Relaxed surfaces of LaF3 (P63/mmc)

Miller indices refer to the conventional cell with roughly a = 4.1 Å, c = 7.3 Å. A slab's termination, or an adsorbate's site, needn't be the most stable one. Unless it was free, the lattice is the bulk crystal's, which may come from another functional.

A (10-10) slab (18 F and 6 La atoms), relaxed in r2SCAN:
24
Lattice="4.1594 0 0 0 7.3415 0 0 0 26.4463" pbc="T T F"
F 0 1.835 7.884
F 2.08 4.226 9.004
F 2.08 6.786 9.004
La 2.08 1.835 9.094
La 0 5.506 10.121
F 0 0.564 10.275
F 0 3.107 10.275
F 2.08 5.506 11.357
F 2.08 1.835 11.456
F 0 4.268 12.615
F 0 6.745 12.615
La 0 1.835 12.679
F 2.08 0.597 13.831
F 2.08 3.074 13.831
La 2.08 5.506 13.767
F 0 5.506 14.991
F 0 1.835 15.09
F 2.08 4.235 16.171
F 2.08 6.777 16.171
La 2.08 1.835 16.325
F 0 0.555 17.442
F 0 3.116 17.442
La 0 5.506 17.352
F 2.08 5.506 18.562

A (10-10) slab (18 F and 6 La atoms), relaxed in r2SCAN with the first 8 atoms held:
24
Lattice="4.1594 0 0 0 7.3415 0 0 0 25.2456" pbc="T T F"
F 2.08 0.587 11.422
F 2.08 3.083 11.422
La 2.08 5.506 11.422
F 0 1.835 12.623
F 0 5.506 12.623
La 2.08 1.835 13.824
F 2.08 4.258 13.824
F 2.08 6.754 13.824
F 0 0.298 7.575
F 0 3.373 7.575
La 0 5.506 8.027
F 2.08 1.835 9.028
F 2.08 5.506 8.956
La 0 1.835 10.056
F 0 4.276 10.182
F 0 6.736 10.182
F 0 0.605 15.064
F 0 3.066 15.064
La 0 5.506 15.19
F 2.08 5.506 16.218
F 2.08 1.835 16.29
La 0 1.835 17.219
F 0 3.969 17.67
F 0 7.044 17.67

A (0001) slab (24 F and 8 La atoms), relaxed in r2SCAN:
32
Lattice="4.1594 0 0 0 7.2042 0 0 0 29.1481" pbc="T T F"
F 2.14 1.792 7.822
F 0.317 4.515 7.878
F 4.124 7.195 8.587
La 0.089 2.407 8.951
La 2.015 5.941 9.168
F 2.159 3.635 9.642
F 1.973 0.925 10.311
F 4.133 5.199 10.289
F 4.155 2.552 11.369
F 2.043 5.814 11.571
F 4.104 7.195 12.523
La 4.119 4.78 12.681
La 2.021 1.19 12.757
F 2.042 3.579 12.959
F 4.114 2.228 13.895
F 2.012 6.16 14.028
F 4.091 4.651 15.077
F 2.034 1.376 15.212
F 4.122 0.026 16.15
La 4.101 2.416 16.351
La 2.04 6.03 16.425
F 2.025 3.615 16.582
F 4.124 4.994 17.535
F 2.076 1.055 17.738
F 4.054 2.681 18.797
F 2.055 5.611 18.816
F 0.081 7.175 19.463
La 4.098 4.869 19.938
La 2.17 1.199 20.155
F 2.046 3.615 20.52
F 2.397 6.294 21.227
F 0.063 1.811 21.286

A (10-11) slab (24 F and 8 La atoms), relaxed in r2SCAN:
32
Lattice="4.1594 0 0 2.0797 8.1776 0 0 0 28.015" pbc="T T F"
F 4.159 1.768 8.101
F 4.159 7.868 8.207
F 2.08 5.088 8.342
La 4.159 3.854 9.076
La 2.08 7.822 9.326
F 2.08 3.048 9.936
F 4.159 6.002 10.01
F 4.159 1.594 10.733
F 2.08 0.106 10.981
F 4.159 3.92 11.529
F 2.08 6.724 11.54
La 2.08 2.207 12.2
La 4.159 6.141 12.57
F 2.08 4.481 13.085
F 4.159 1.867 13.353
F 2.08 0.127 13.697
F 2.08 6.708 14.318
F 4.159 4.968 14.662
F 2.08 2.354 14.93
La 4.159 0.695 15.445
La 2.08 4.628 15.815
F 2.08 0.112 16.475
F 4.159 2.915 16.486
F 2.08 6.73 17.034
F 4.159 5.241 17.282
F 4.159 0.833 18.005
F 2.08 3.788 18.079
La 4.159 7.191 18.689
La 4.159 2.981 18.939
F 2.08 1.747 19.673
F 2.08 7.144 19.808
F 4.159 5.068 19.914

A (11-21) slab (36 F and 12 La atoms), relaxed in r2SCAN with the first 18 atoms held:
48
Lattice="7.2042 0 0 3.6021 7.6304 0 0 0 27.9659" pbc="T T F"
F 9.606 5.365 11.822
F 4.803 6.495 12.142
F 3.602 0.065 12.482
La 6.004 0.065 12.482
F 1.201 1.266 12.822
F 6.004 2.397 13.143
F 3.602 3.597 13.483
La 8.405 3.597 13.483
F 6.004 4.798 13.823
F 8.405 5.928 14.143
F 3.602 7.129 14.483
La 6.004 7.129 14.483
F 4.803 0.699 14.823
F 2.401 1.83 15.144
La 4.803 3.03 15.484
F 7.204 3.03 15.484
F 2.401 4.231 15.824
F 4.803 5.362 16.144
F 9.081 6.393 7.866
F 1.062 0.384 8.341
F 3.717 1.226 8.434
La 6.026 0.955 8.593
F 7.143 3.097 8.596
F 3.665 4.742 9.495
La 8.533 4.779 9.532
F 6.254 5.78 9.882
La 2.45 0.508 10.31
F 8.5 7.124 10.272
F 7.256 0.728 10.582
F 4.975 1.986 10.647
F 2.35 2.873 10.857
F 7.224 4.038 11.45
La 4.814 4.217 11.464
La 9.594 6.509 16.502
F 7.184 6.688 16.515
F 1.252 0.223 17.109
F 5.831 1.11 17.319
F 3.55 2.368 17.384
La 8.356 2.588 17.656
F 5.909 3.602 17.694
F 8.155 4.947 18.084
La 5.876 5.947 18.434
F 3.539 5.984 18.471
La 4.78 2.141 19.373
F 7.265 7.63 19.37
F 7.089 1.87 19.532
F 2.54 2.712 19.625
F 5.328 4.333 20.099
